Relaxed point defects in AgVO3 (C2/c)

Each is one defect in a periodic cell, named by the atoms that it adds and removes. Nearby atoms may have rearranged, and its site needn't be the most stable one. Unless it was free, the lattice is the bulk crystal's, which may come from another functional.

One O vacancy (Ag12O35V12, charge +2), loosely relaxed in r2SCAN:
59
Lattice="0 -9.9832 0 -8.7399 0 -5.2771 7.3311 -4.9916 -5.4984" pbc="T T T"
O -0.56 -7.556 -9.962
Ag -1.818 -12.695 -9.51
V -0.051 -9.095 -9.497
Ag -1.991 -5.867 -9.439
O -3.749 -7.657 -9.008
O 1.496 -9.021 -8.856
O -3.59 -4.321 -8.866
O 2.054 -12.641 -8.675
O -1.139 -9.704 -8.217
O 1.474 -5.314 -8.037
O -4.082 -10.268 -7.913
O -1.425 -12.469 -7.432
O 4.027 -7.317 -7.395
O -1.183 -5.752 -7.196
Ag -2.993 -7.345 -6.961
V -1.044 -10.913 -6.902
V 4.425 -5.773 -6.919
Ag 2.297 -8.972 -6.784
V -6.223 -5.803 -6.671
V 0.376 -5.736 -6.612
Ag -2.977 -4.063 -6.622
Ag 2.488 -11.924 -6.497
V -5.097 -10.756 -6.547
O 0.512 -10.866 -6.315
O -4.648 -5.752 -6.071
O -4.713 -2.316 -6.061
O 0.786 -7.246 -6.034
O 3.406 -5.219 -5.593
O -2.084 -10.41 -5.522
O 5.759 -9.824 -5.375
O -7.333 -5.255 -5.375
O 0.49 -4.545 -5.294
O -4.965 -9.53 -5.174
O -2.327 -7.666 -4.863
O 3.048 -9.316 -4.712
O 3.255 -12.56 -4.498
O -2.119 -4.14 -4.436
V -1.896 -9.158 -4.272
V 4.627 -9.238 -4.117
V 3.557 -4.166 -4.119
Ag 1.363 -10.874 -4.038
Ag -3.842 -5.834 -3.985
Ag -3.959 -2.731 -4.013
Ag 1.427 -7.522 -3.931
V -0.532 -4.093 -3.9
O -0.354 -9.151 -3.663
V -4.91 -9.215 -3.473
O -0.144 -2.535 -3.407
O -3.152 -9.561 -2.906
O 2.48 -4.69 -2.802
O -0.392 -5.293 -2.562
O -2.95 -6.087 -1.952
O 2.148 -7.369 -1.862
O 2.035 -10.713 -1.761
Ag 0.549 -9.108 -1.269
V -1.432 -5.948 -1.268
Ag 0.366 -2.503 -1.301
O -1.319 -0.709 -0.934
O -0.899 -7.487 -0.792

One O vacancy (Ag12O35V12, charge +1, atomic moments summing to 0.9 μB), loosely relaxed in r2SCAN:
59
Lattice="0 -9.9832 0 -8.7399 0 -5.2771 7.3311 -4.9916 -5.4984" pbc="T T T"
O -0.481 -7.57 -10.011
Ag -1.776 -12.696 -9.468
V -0.018 -9.109 -9.51
Ag -1.951 -5.83 -9.492
O -3.669 -7.635 -8.969
O 1.543 -9.075 -8.898
O -3.621 -4.274 -8.851
O 1.995 -12.571 -8.649
O -1.098 -9.647 -8.185
O -4.005 -10.283 -7.951
O 1.509 -5.433 -7.986
O -1.326 -12.412 -7.398
O 4.004 -7.304 -7.387
O -1.205 -5.736 -7.284
V -1.005 -10.847 -6.858
Ag -2.972 -7.362 -6.899
V 4.37 -5.747 -6.911
Ag 2.334 -9.018 -6.803
V -6.262 -5.827 -6.69
V 0.368 -5.792 -6.671
V -5.044 -10.778 -6.585
Ag -2.956 -4.059 -6.633
Ag 2.438 -12.1 -6.495
O 0.549 -10.749 -6.255
O 0.694 -7.324 -6.065
O -4.692 -5.789 -6.098
O -4.628 -2.343 -6.089
O -2.068 -10.401 -5.484
O 3.378 -5.222 -5.549
O 5.817 -9.771 -5.394
O -7.348 -5.303 -5.362
O -4.909 -9.589 -5.267
O 0.474 -4.589 -5.337
O -2.334 -7.638 -4.8
O 3.121 -9.271 -4.716
O 3.2 -12.539 -4.484
O -2.134 -4.192 -4.451
V -1.958 -9.148 -4.212
V 4.693 -9.209 -4.111
V 3.527 -4.146 -4.1
Ag 1.356 -10.831 -4.04
Ag 1.382 -7.568 -3.993
Ag -3.881 -5.79 -3.963
Ag -3.936 -2.614 -4.005
V -0.536 -4.149 -3.935
V -5.004 -9.163 -3.512
O -0.437 -9.162 -3.549
O -0.154 -2.591 -3.439
O -3.194 -9.544 -2.865
O 2.438 -4.677 -2.793
O -0.399 -5.345 -2.584
O 2.089 -7.381 -1.917
O -2.97 -6.046 -1.895
O 2.078 -10.735 -1.827
V -1.435 -5.94 -1.256
Ag 0.364 -2.445 -1.334
Ag 0.544 -9.122 -1.247
O -1.369 -0.683 -0.918
O -0.932 -7.477 -0.737

One Ag vacancy (Ag11O36V12, charge -1), relaxed in r2SCAN:
59
Lattice="0 -9.9832 0 -8.7399 0 -5.2771 7.3311 -4.9916 -5.4984" pbc="T T T"
O -0.383 -7.657 -9.992
O -0.151 -14.202 -9.906
V 0.067 -9.208 -9.537
Ag -1.901 -5.766 -9.421
O -3.415 -7.649 -8.858
O -3.652 -4.216 -8.929
O -0.956 -9.8 -8.203
O 1.533 -5.33 -7.997
O -3.881 -10.294 -7.882
O 4.169 -10.732 -7.379
O 4.05 -7.371 -7.434
O -1.091 -5.833 -7.219
O -1.143 -12.437 -7.075
V 4.459 -5.825 -6.921
Ag 2.465 -12.406 -6.781
Ag 2.47 -9.083 -6.785
V -6.172 -5.81 -6.775
Ag -2.827 -3.987 -6.832
V -0.818 -10.862 -6.748
Ag -2.857 -7.402 -6.747
V -4.962 -10.797 -6.571
V 0.478 -5.826 -6.644
O 0.77 -10.725 -6.187
O -4.591 -5.763 -6.207
O 0.887 -7.372 -6.129
O -4.574 -2.375 -6.09
O 3.405 -5.328 -5.567
O -7.256 -5.312 -5.462
O -1.904 -10.297 -5.428
O 5.894 -9.802 -5.361
O 0.551 -4.635 -5.3
O -4.851 -9.638 -5.206
O 3.139 -12.567 -4.698
O 3.296 -9.172 -4.598
O -2.249 -7.582 -4.63
O -2.116 -4.142 -4.581
V 3.523 -4.147 -4.209
V -1.843 -9.118 -4.086
Ag 1.5 -10.845 -4.028
V 4.872 -9.202 -4.032
Ag 1.512 -7.598 -4.044
Ag -3.893 -5.86 -4.039
V -0.549 -4.123 -3.983
Ag -3.904 -2.607 -4.021
V -5.915 -9.138 -3.855
O -0.277 -9.134 -3.49
O -5.687 -4.186 -3.472
O -5.532 -7.576 -3.366
O -0.144 -2.585 -3.444
O 2.457 -4.647 -2.859
O -2.942 -9.626 -2.766
O -0.489 -5.3 -2.639
O 2.18 -7.372 -1.976
O 2.195 -10.753 -1.86
V -1.574 -5.869 -1.32
Ag 0.459 -2.411 -1.326
Ag 0.435 -8.982 -1.232
O -1.241 -7.444 -0.996
O -1.302 -0.84 -0.846

One interstitial O atom (Ag12O37V12, charge -2), loosely relaxed in r2SCAN:
61
Lattice="0 -9.9832 0 -8.7399 0 -5.2771 7.3311 -4.9916 -5.4984" pbc="T T T"
O -0.056 -7.648 -9.936
O -0.302 -14.161 -9.784
V 0.226 -9.219 -9.455
Ag -1.83 -5.875 -9.503
Ag -2.059 -12.613 -9.201
O -3.768 -4.316 -8.976
O 1.698 -12.536 -8.874
O -2.997 -7.687 -8.933
O -0.839 -9.754 -8.108
O 1.453 -5.257 -7.894
O -4.106 -9.758 -7.769
O 4.205 -10.909 -7.214
O -1.152 -12.404 -7.1
O -1.169 -5.785 -7.137
V 4.353 -5.801 -7.013
Ag 2.434 -12.378 -6.816
Ag 2.556 -9.038 -6.847
Ag -2.927 -7.527 -6.812
Ag -2.89 -4.131 -6.753
V -0.82 -10.83 -6.67
V -5.023 -10.641 -6.652
V -6.202 -5.891 -6.697
V 0.404 -5.863 -6.567
O -4.422 -2.231 -6.431
O 0.782 -7.438 -6.166
O -4.609 -5.77 -6.185
O 0.737 -10.754 -6.033
O 6.001 -9.037 -5.917
O 3.307 -5.488 -5.594
O -1.999 -10.311 -5.422
O -7.243 -5.36 -5.335
O 0.52 -4.786 -5.156
O -4.999 -9.707 -5.091
O 3.462 -8.741 -4.85
O 2.932 -12.777 -4.719
O -2.491 -7.558 -4.711
O 5.331 -10.914 -4.637
O -2.148 -4.22 -4.487
V 5.048 -9.092 -4.379
Ag -3.857 -2.509 -4.344
V 3.384 -4.325 -4.227
V -2.03 -9.058 -4.121
Ag 1.475 -11.011 -3.957
Ag 1.528 -8.084 -3.994
Ag -3.835 -5.873 -3.94
V -6.027 -9.126 -3.778
V -0.588 -4.237 -3.833
O -0.474 -8.974 -3.546
O -5.511 -4.304 -3.429
O -0.151 -2.68 -3.352
O 2.382 -4.81 -2.834
O -3.093 -9.484 -2.747
O -0.554 -5.358 -2.522
O -3.361 -2.273 -2.234
O 2.078 -10.71 -1.862
O 2.221 -7.463 -1.856
Ag 0.444 -9.126 -1.333
Ag 0.317 -2.504 -1.16
V -1.598 -5.884 -0.986
O -1.4 -0.802 -0.982
O -0.947 -7.44 -0.897

One interstitial Ag atom (Ag13O36V12, charge +1), loosely relaxed in r2SCAN:
61
Lattice="0 -9.9832 0 -8.7399 0 -5.2771 7.3311 -4.9916 -5.4984" pbc="T T T"
O -0.198 -14.221 -9.982
V 0.188 -9.144 -9.567
Ag -1.754 -5.807 -9.516
Ag -1.95 -12.534 -9.297
O -3.732 -4.278 -8.914
O -3.098 -7.418 -8.749
O -0.885 -9.577 -8.195
O 1.526 -5.289 -8.049
O -3.624 -10.166 -7.905
O -1.31 -12.261 -7.25
O -1.051 -5.84 -7.236
O 4.248 -10.651 -7.141
Ag 2.206 -12.453 -6.951
V 4.54 -5.93 -6.97
V -0.902 -10.701 -6.788
Ag 2.54 -9.017 -6.798
Ag -2.861 -4.171 -6.77
V -4.792 -10.762 -6.664
V -6.272 -5.934 -6.743
V 0.528 -5.898 -6.7
Ag -2.832 -7.263 -6.6
O 0.939 -7.466 -6.244
O -4.697 -5.866 -6.201
O -4.356 -2.326 -6.196
O 6.141 -12.294 -6.069
O 0.65 -10.726 -6.134
O -1.983 -10.135 -5.474
O 3.497 -5.695 -5.529
O 6.114 -9.501 -5.388
O -7.291 -5.351 -5.402
O -4.857 -9.647 -5.261
O 0.617 -4.806 -5.28
O 2.951 -12.997 -4.978
Ag 3.343 -10.977 -4.707
O -2.039 -4.306 -4.615
O -7.445 -2.592 -4.594
O 3.595 -8.831 -4.515
O -2.579 -7.467 -4.462
V 3.464 -4.451 -4.248
V -2.06 -9.007 -4.07
Ag 1.542 -7.701 -4.103
Ag -3.755 -2.593 -4.131
V 5.19 -8.946 -3.962
V -0.495 -4.311 -3.976
V -5.945 -9.145 -3.939
Ag -3.965 -5.785 -3.9
Ag 0.794 -10.711 -3.787
O -0.489 -8.854 -3.494
O -5.648 -7.549 -3.524
O -5.562 -4.21 -3.517
O -0.112 -2.776 -3.418
O 2.383 -4.842 -2.897
O -3.032 -9.656 -2.724
O -0.46 -5.478 -2.603
O 2.435 -10.825 -2.106
O -3.086 -2.471 -2.077
O 2.057 -7.498 -1.927
Ag 0.604 -2.463 -1.366
Ag 0.388 -9.017 -1.338
V -1.472 -5.764 -1.173
O -1.187 -0.808 -0.996

One interstitial V atom (Ag12O36V13, charge +5), loosely relaxed in r2SCAN:
61
Lattice="0 -9.9832 0 -8.7399 0 -5.2771 7.3311 -4.9916 -5.4984" pbc="T T T"
O -0.531 -7.695 -10.226
O -0.126 -13.986 -9.894
V 0.15 -9.294 -9.554
Ag -1.91 -12.251 -9.399
O -3.199 -7.696 -8.874
O -3.741 -3.921 -8.947
Ag -1.885 -5.078 -8.822
O -0.988 -9.832 -8.357
O 1.607 -5.328 -8.057
O -3.85 -10.392 -7.85
O -0.862 -6.5 -7.579
O -1.501 -12.449 -7.262
O 3.909 -7.31 -7.317
O 4.29 -10.793 -7.166
V -0.984 -10.902 -6.831
Ag 2.514 -9.326 -6.779
V 0.579 -6.077 -6.8
V -6.164 -5.816 -6.825
V 4.406 -5.826 -6.823
Ag 2.431 -12.451 -6.7
Ag -2.783 -7.185 -6.637
Ag -3.188 -3.898 -6.612
V -5.016 -10.736 -6.456
O 0.6 -10.933 -6.35
O -4.572 -5.801 -6.305
O 1.229 -7.505 -6.211
O 6.056 -6.2 -6.043
O -4.756 -2.299 -5.885
O -1.929 -10.253 -5.477
O 5.964 -9.273 -5.539
O 3.378 -5.22 -5.549
O 0.287 -4.89 -5.497
O -7.246 -5.394 -5.409
O -4.82 -9.523 -5.181
V 6.507 -7.567 -5.098
O 2.925 -12.419 -4.611
O 3.337 -9.191 -4.487
O -2.154 -7.61 -4.526
O -2.404 -4.467 -4.54
Ag 1.422 -10.693 -4.212
V -0.764 -4.335 -4.169
V 3.413 -3.989 -4.196
V -1.75 -9.159 -4.07
Ag 1.557 -7.467 -4.108
V 4.862 -9.363 -3.957
Ag -3.892 -6.048 -3.938
Ag -3.908 -2.561 -3.905
V -5.875 -9.047 -3.823
O -0.452 -2.761 -3.724
O -0.146 -9.203 -3.568
O -5.653 -4.223 -3.476
O -5.413 -7.519 -3.279
O 2.412 -4.548 -2.824
O -0.483 -5.393 -2.714
O -2.729 -9.688 -2.616
O 2.205 -7.345 -2.088
Ag 0.99 -2.507 -2.131
O 2.138 -10.635 -1.721
Ag 0.552 -8.942 -1.337
V -1.423 -5.773 -1.293
O -0.951 -7.267 -0.674

One interstitial V atom (Ag12O36V13, charge +4, atomic moments summing to 0.9 μB), loosely relaxed in r2SCAN:
61
Lattice="0 -9.9832 0 -8.7399 0 -5.2771 7.3311 -4.9916 -5.4984" pbc="T T T"
O -0.095 -14.165 -9.907
V 0.11 -9.248 -9.552
Ag -1.878 -12.334 -9.391
O -3.157 -7.57 -8.974
Ag -1.903 -5.126 -8.855
O -3.808 -3.967 -8.876
O 1.815 -12.559 -8.763
O -0.987 -9.748 -8.306
O 1.667 -5.376 -8.027
O -3.756 -10.28 -7.874
O -0.8 -6.485 -7.523
O -1.455 -12.429 -7.276
O 3.939 -7.319 -7.335
O 4.26 -10.815 -7.176
V -0.981 -10.878 -6.828
Ag 2.558 -9.288 -6.845
V -6.259 -5.839 -6.779
V 4.361 -5.803 -6.848
Ag 2.392 -12.466 -6.684
V 0.627 -6.084 -6.748
Ag -2.791 -6.962 -6.599
Ag -3.145 -3.946 -6.634
V -4.892 -10.701 -6.49
O 0.6 -10.896 -6.339
O -4.684 -5.805 -6.23
O 1.266 -7.516 -6.148
O 6.035 -6.053 -6.13
O -4.598 -2.261 -5.936
O -1.942 -10.299 -5.454
O 5.982 -9.339 -5.522
O 3.355 -5.256 -5.532
O 0.339 -4.859 -5.458
O -7.334 -5.393 -5.371
V 6.549 -7.508 -5.291
O -4.765 -9.519 -5.176
O -7.831 -2.664 -4.76
O 2.857 -12.476 -4.58
O -2.38 -4.598 -4.617
O 3.418 -9.083 -4.512
O -2.098 -7.633 -4.52
Ag 1.58 -10.492 -4.323
V 3.361 -4.038 -4.162
V -1.769 -9.186 -4.057
V -0.776 -4.424 -4.137
V 4.949 -9.208 -3.965
Ag 1.503 -7.487 -4.032
Ag -3.944 -6.119 -3.922
Ag -3.825 -2.594 -3.937
V -5.857 -9.123 -3.816
O -0.603 -2.855 -3.596
O -0.188 -9.281 -3.49
O -5.677 -4.17 -3.52
O 2.339 -4.612 -2.82
O -0.51 -5.521 -2.721
O -2.822 -9.646 -2.633
Ag 0.93 -2.251 -2.313
O 2.113 -7.388 -1.995
O 2.271 -10.651 -1.788
Ag 0.504 -9.041 -1.289
V -1.457 -5.814 -1.273
O -1.038 -7.311 -0.647

O in place of one Ag atom (Ag11O37V12, charge +1), loosely relaxed in r2SCAN:
60
Lattice="0 -9.9832 0 -8.7399 0 -5.2771 7.3311 -4.9916 -5.4984" pbc="T T T"
O -0.274 -7.844 -9.913
Ag -1.84 -13.656 -9.533
V 0.166 -9.388 -9.524
O -3.624 -7.788 -8.892
O -3.72 -3.843 -8.667
O -0.909 -10.018 -8.238
O -1.153 -5.447 -8.246
O -3.98 -10.451 -7.976
O 1.46 -4.966 -8.014
O -1.269 -12.64 -7.205
O 4.082 -7.226 -7.247
O -1.757 -5.595 -6.974
Ag 2.531 -9.138 -6.867
Ag -3.011 -7.605 -6.874
V -6.26 -5.837 -6.921
V 4.562 -5.653 -6.885
V 0.204 -5.531 -6.877
Ag 2.493 -12.143 -6.799
V -0.901 -11.063 -6.798
V -4.924 -10.838 -6.53
O 0.608 -7.07 -6.5
O -4.674 -5.837 -6.392
Ag -3.123 -3.91 -6.446
O 0.64 -10.99 -6.133
O -4.559 -2.384 -5.873
O -2.006 -10.426 -5.531
O -7.243 -5.451 -5.485
O 3.55 -5.034 -5.539
O 5.884 -9.807 -5.392
O 0.356 -4.578 -5.384
O -4.686 -9.551 -5.288
O -2.321 -7.629 -4.858
O 3.164 -9.312 -4.758
O -7.224 -8.779 -4.731
O 2.998 -12.413 -4.648
Ag 1.484 -7.587 -4.476
V -1.904 -9.154 -4.267
O -2.157 -4.159 -4.285
V 4.729 -9.32 -4.111
Ag -3.736 -5.818 -4.121
V 3.486 -3.941 -4.143
V -5.73 -8.914 -3.975
Ag 1.338 -10.895 -3.905
V -0.53 -4.187 -3.853
O -0.303 -9.103 -3.772
Ag -3.966 -2.452 -3.776
O -5.235 -7.403 -3.481
O -5.577 -4.364 -3.427
O -0.125 -2.686 -3.237
O 2.379 -4.532 -2.902
O -2.899 -9.58 -2.842
O -0.335 -5.446 -2.583
O 2.11 -7.326 -2.323
O -2.882 -6.107 -1.858
O 2.216 -10.828 -1.719
Ag 0.613 -9.059 -1.636
V -1.353 -6.018 -1.206
Ag 0.308 -2.417 -1.069
O -1.173 -0.637 -0.923
O -0.938 -7.54 -0.6

O in place of one Ag atom (Ag11O37V12, charge -1), loosely relaxed in r2SCAN:
60
Lattice="0 -9.9832 0 -8.7399 0 -5.2771 7.3311 -4.9916 -5.4984" pbc="T T T"
O -0.342 -7.634 -9.98
O -0.108 -14.206 -9.908
V 0.084 -9.195 -9.536
Ag -1.9 -5.737 -9.412
O -3.721 -4.221 -8.899
O -3.424 -7.561 -8.781
O -0.962 -9.785 -8.229
O 1.532 -5.348 -7.978
O -3.826 -10.262 -7.914
O 4.034 -7.415 -7.406
O 4.206 -10.678 -7.242
O -1.099 -5.823 -7.197
O -1.153 -12.447 -7.133
V 4.457 -5.867 -6.912
Ag 2.452 -12.417 -6.761
V -0.841 -10.872 -6.79
Ag -2.825 -4.019 -6.812
Ag 2.431 -9.071 -6.733
Ag -2.869 -7.392 -6.672
V -6.158 -5.823 -6.74
V -4.883 -10.79 -6.586
V 0.47 -5.831 -6.622
O 0.738 -10.735 -6.21
O -4.585 -5.711 -6.162
O 0.854 -7.375 -6.087
O -4.492 -2.364 -6.102
O 3.395 -5.344 -5.574
O 5.938 -12.152 -5.459
O -1.936 -10.296 -5.48
O 5.904 -9.525 -5.423
O -7.263 -5.316 -5.447
O 0.546 -4.66 -5.259
O -4.822 -9.649 -5.2
O 3.04 -12.598 -4.673
O 3.303 -9.101 -4.56
O -2.284 -7.595 -4.566
O -2.106 -4.172 -4.539
V 3.47 -4.173 -4.204
V -1.859 -9.155 -4.103
Ag 1.505 -10.852 -4.043
V 4.892 -9.101 -4.021
Ag 1.485 -7.604 -3.98
Ag -3.883 -5.872 -3.953
Ag -3.895 -2.635 -4.011
V -0.543 -4.142 -3.933
V -5.88 -9.157 -3.839
O -0.283 -9.188 -3.54
O -5.674 -4.203 -3.45
O -0.137 -2.596 -3.419
O -5.491 -7.594 -3.341
O -2.945 -9.716 -2.798
O 2.424 -4.694 -2.845
O -0.479 -5.28 -2.553
O 2.269 -10.772 -1.869
O 2.251 -7.401 -1.926
Ag 0.59 -9.153 -1.299
O -1.161 -7.642 -1.326
Ag 0.476 -2.432 -1.308
V -1.559 -5.826 -1.207
O -1.307 -0.873 -0.834

O in place of one Ag atom (Ag11O37V12, charge -2, atomic moments summing to 0.9 μB), loosely relaxed in r2SCAN:
60
Lattice="0 -9.9832 0 -8.7399 0 -5.2771 7.3311 -4.9916 -5.4984" pbc="T T T"
O -0.352 -7.615 -9.995
O -0.093 -14.229 -9.893
V 0.057 -9.179 -9.54
Ag -1.9 -5.733 -9.41
O -3.718 -4.231 -8.875
O -3.419 -7.532 -8.773
O -0.972 -9.762 -8.213
O 1.557 -5.358 -7.97
O -3.829 -10.264 -7.906
O 4.029 -7.392 -7.41
O 4.118 -10.662 -7.274
O -1.152 -12.443 -7.165
O -1.08 -5.83 -7.198
V 4.456 -5.849 -6.914
Ag 2.487 -12.396 -6.753
V -0.844 -10.872 -6.796
Ag -2.81 -4.025 -6.808
Ag 2.427 -9.059 -6.735
Ag -2.87 -7.395 -6.683
V -6.164 -5.815 -6.726
V -4.879 -10.788 -6.588
V 0.486 -5.828 -6.61
O 0.732 -10.74 -6.215
O 0.871 -7.372 -6.067
O -4.593 -5.695 -6.142
O -4.498 -2.367 -6.103
O 3.398 -5.331 -5.571
O 5.969 -12.211 -5.462
O -1.949 -10.317 -5.485
O 5.894 -9.509 -5.373
O -7.275 -5.317 -5.438
O 0.563 -4.659 -5.27
O -4.81 -9.648 -5.198
O 3.053 -12.593 -4.643
O -2.269 -7.605 -4.598
O -2.112 -4.146 -4.562
O 3.285 -9.089 -4.548
V 3.476 -4.173 -4.191
V -1.86 -9.163 -4.12
Ag 1.515 -10.851 -4.042
V 4.889 -9.083 -4.027
Ag 1.478 -7.595 -3.95
Ag -3.859 -5.854 -3.964
Ag -3.891 -2.655 -4.012
V -0.544 -4.133 -3.928
V -5.865 -9.17 -3.831
O -0.279 -9.208 -3.583
O -5.703 -4.185 -3.459
O -0.114 -2.569 -3.432
O -5.489 -7.604 -3.339
O -2.946 -9.707 -2.808
O 2.425 -4.692 -2.836
O -0.501 -5.248 -2.602
O 2.266 -10.762 -1.852
O 2.267 -7.397 -1.905
Ag 0.612 -9.179 -1.308
O -1.109 -7.717 -1.337
Ag 0.434 -2.478 -1.312
V -1.626 -5.893 -1.209
O -1.315 -0.876 -0.829

O in place of one V atom (Ag12O37V11, charge -1), loosely relaxed in r2SCAN:
60
Lattice="0 -9.9832 0 -8.7399 0 -5.2771 7.3311 -4.9916 -5.4984" pbc="T T T"
O -0.207 -7.727 -10.012
V 0.152 -9.285 -9.531
Ag -1.886 -12.555 -9.254
Ag -1.831 -5.895 -9.338
O 1.143 -12.571 -9.111
O -3.369 -7.79 -8.792
O -3.762 -3.912 -8.818
O -3.884 -10.564 -8.229
O -0.893 -9.818 -8.174
O 1.568 -5.115 -7.64
O 4.178 -11.114 -7.281
O 4.145 -7.38 -7.298
O -1.161 -5.821 -7.317
O -1.369 -12.401 -7.069
Ag 2.028 -12.889 -7.038
Ag 2.502 -9.185 -6.865
V 4.583 -5.86 -6.753
V -6.201 -5.735 -6.806
V -0.794 -10.873 -6.721
V -4.877 -10.587 -6.696
Ag -2.917 -7.46 -6.605
V 0.428 -5.827 -6.645
Ag -3.055 -3.96 -6.57
O 0.831 -10.985 -6.275
O 0.89 -7.432 -6.289
O -4.624 -5.68 -6.222
O 6.142 -5.909 -6.122
O -4.406 -9.216 -5.899
O -4.533 -2.039 -5.845
O 5.908 -9.785 -5.496
O -1.731 -10.208 -5.367
O -7.294 -5.407 -5.438
O 3.511 -5.403 -5.387
O 0.382 -4.751 -5.162
O 2.944 -12.647 -4.94
O 3.28 -9.141 -4.723
O -7.574 -9.105 -4.593
O -2.168 -7.566 -4.429
O -2.269 -4.161 -4.395
Ag 1.628 -7.46 -4.253
O -6.287 -8.768 -4.229
V 3.443 -4.073 -4.185
Ag 1.566 -10.934 -4.061
V 4.857 -9.256 -4.148
V -1.704 -9.102 -3.964
Ag -3.943 -6.066 -3.982
V -0.673 -4.179 -3.881
Ag -3.997 -2.336 -3.812
O -0.093 -9.091 -3.464
O -5.586 -4.381 -3.508
O -0.199 -2.647 -3.359
O 2.382 -4.464 -2.788
O -2.725 -9.672 -2.612
O -0.546 -5.429 -2.589
O 2.236 -7.242 -2.18
O 2.166 -10.507 -1.864
Ag 0.641 -8.944 -1.382
Ag 0.675 -2.396 -1.357
V -1.562 -6.032 -1.276
O -0.991 -7.534 -0.732

O in place of one V atom (Ag12O37V11, charge -3), loosely relaxed in r2SCAN:
60
Lattice="0 -9.9832 0 -8.7399 0 -5.2771 7.3311 -4.9916 -5.4984" pbc="T T T"
O -0.243 -7.662 -10.058
O -0.528 -13.91 -9.927
V 0.152 -9.189 -9.524
Ag -1.885 -5.839 -9.459
Ag -1.97 -12.32 -9.195
O 1.044 -12.487 -8.895
O -3.69 -4.107 -8.858
O -3.253 -7.69 -8.73
O -3.66 -10.579 -8.41
O -0.848 -9.707 -8.127
O 2.016 -5.564 -7.485
O 4.01 -7.501 -7.394
O -0.854 -5.866 -7.406
O 4.102 -10.812 -7.327
Ag 2.115 -12.982 -7.048
O -1.307 -12.323 -6.992
V -4.701 -10.665 -6.876
V 4.182 -5.915 -6.871
Ag 2.454 -9.2 -6.795
V -0.757 -10.789 -6.676
V -6.202 -5.751 -6.72
Ag -2.877 -4.14 -6.718
Ag -2.792 -7.357 -6.574
V 0.63 -5.994 -6.603
O 5.767 -5.848 -6.301
O 0.847 -10.872 -6.168
O 6.083 -12.255 -6.109
O -4.355 -9.248 -6.096
O 0.803 -7.613 -6.082
O -4.624 -5.73 -6.139
O -4.266 -2.092 -6.016
O 5.926 -9.467 -5.631
O -7.326 -5.329 -5.408
O -1.738 -10.155 -5.343
O 3.398 -5.654 -5.214
O 0.536 -4.798 -5.215
O 3.021 -12.839 -5.012
O 3.367 -9.021 -4.627
O -2.152 -4.236 -4.58
O -2.231 -7.513 -4.383
V 4.973 -9.125 -4.168
V 3.474 -4.237 -4.166
Ag 1.636 -10.971 -4.113
O -6.431 -8.734 -4.12
Ag 1.538 -7.607 -4.051
V -0.591 -4.241 -3.977
Ag -3.863 -2.443 -3.978
V -1.809 -9.074 -3.924
Ag -4.256 -6.365 -3.872
O -5.576 -4.235 -3.545
O -0.172 -2.716 -3.413
O -0.248 -9.102 -3.29
O -2.951 -9.662 -2.722
O -0.515 -5.467 -2.67
O 2.432 -4.514 -2.736
O 2.373 -10.729 -2.067
O 2.171 -7.269 -2.026
Ag 0.543 -8.993 -1.27
V -1.63 -5.81 -1.321
Ag 0.462 -1.948 -1.346

O in place of one V atom (Ag12O37V11, charge -2, atomic moments summing to 0.9 μB), loosely relaxed in r2SCAN:
60
Lattice="0 -9.9832 0 -8.7399 0 -5.2771 7.3311 -4.9916 -5.4984" pbc="T T T"
O -0.172 -13.942 -9.985
O -0.245 -7.722 -10.011
V 0.138 -9.274 -9.532
Ag -1.838 -5.883 -9.379
Ag -1.887 -12.569 -9.245
O 1.189 -12.352 -9.036
O -3.397 -7.797 -8.768
O -3.773 -3.929 -8.806
O -3.815 -10.613 -8.277
O -0.893 -9.808 -8.169
O 1.579 -5.205 -7.659
O 4.15 -11.017 -7.287
O 4.123 -7.4 -7.287
O -1.174 -5.807 -7.316
Ag 2.153 -12.904 -7.051
O -1.328 -12.41 -7.044
Ag 2.483 -9.191 -6.852
V 4.539 -5.865 -6.76
V -6.231 -5.745 -6.81
V -0.792 -10.868 -6.711
V -4.797 -10.655 -6.724
V 0.422 -5.86 -6.664
Ag -2.899 -7.445 -6.6
Ag -3.005 -4.019 -6.592
O 0.841 -7.478 -6.277
O 0.817 -10.939 -6.23
O 6.108 -5.891 -6.163
O -4.653 -5.7 -6.239
O -4.366 -9.249 -5.966
O -4.418 -2.099 -5.853
O 5.908 -9.689 -5.533
O -7.319 -5.383 -5.45
O -1.754 -10.231 -5.359
O 3.494 -5.425 -5.367
O 0.401 -4.762 -5.187
O 2.951 -12.654 -4.926
O 3.274 -9.166 -4.693
O -2.158 -7.568 -4.42
O -2.263 -4.233 -4.411
O -6.195 -8.533 -4.24
Ag 1.573 -7.507 -4.246
V 3.431 -4.084 -4.174
Ag 1.549 -10.926 -4.052
V 4.864 -9.261 -4.147
V -1.738 -9.12 -3.961
Ag -3.984 -6.104 -3.99
V -0.664 -4.223 -3.903
Ag -3.963 -2.366 -3.809
O -5.598 -4.332 -3.52
O -0.14 -9.142 -3.447
O -0.229 -2.685 -3.369
O 2.359 -4.464 -2.784
O -2.784 -9.669 -2.611
O -0.526 -5.467 -2.611
O 2.181 -7.249 -2.184
O 2.271 -10.636 -1.902
Ag 0.65 -8.967 -1.352
Ag 0.664 -2.345 -1.374
V -1.585 -5.974 -1.277
O -1.105 -7.467 -0.681
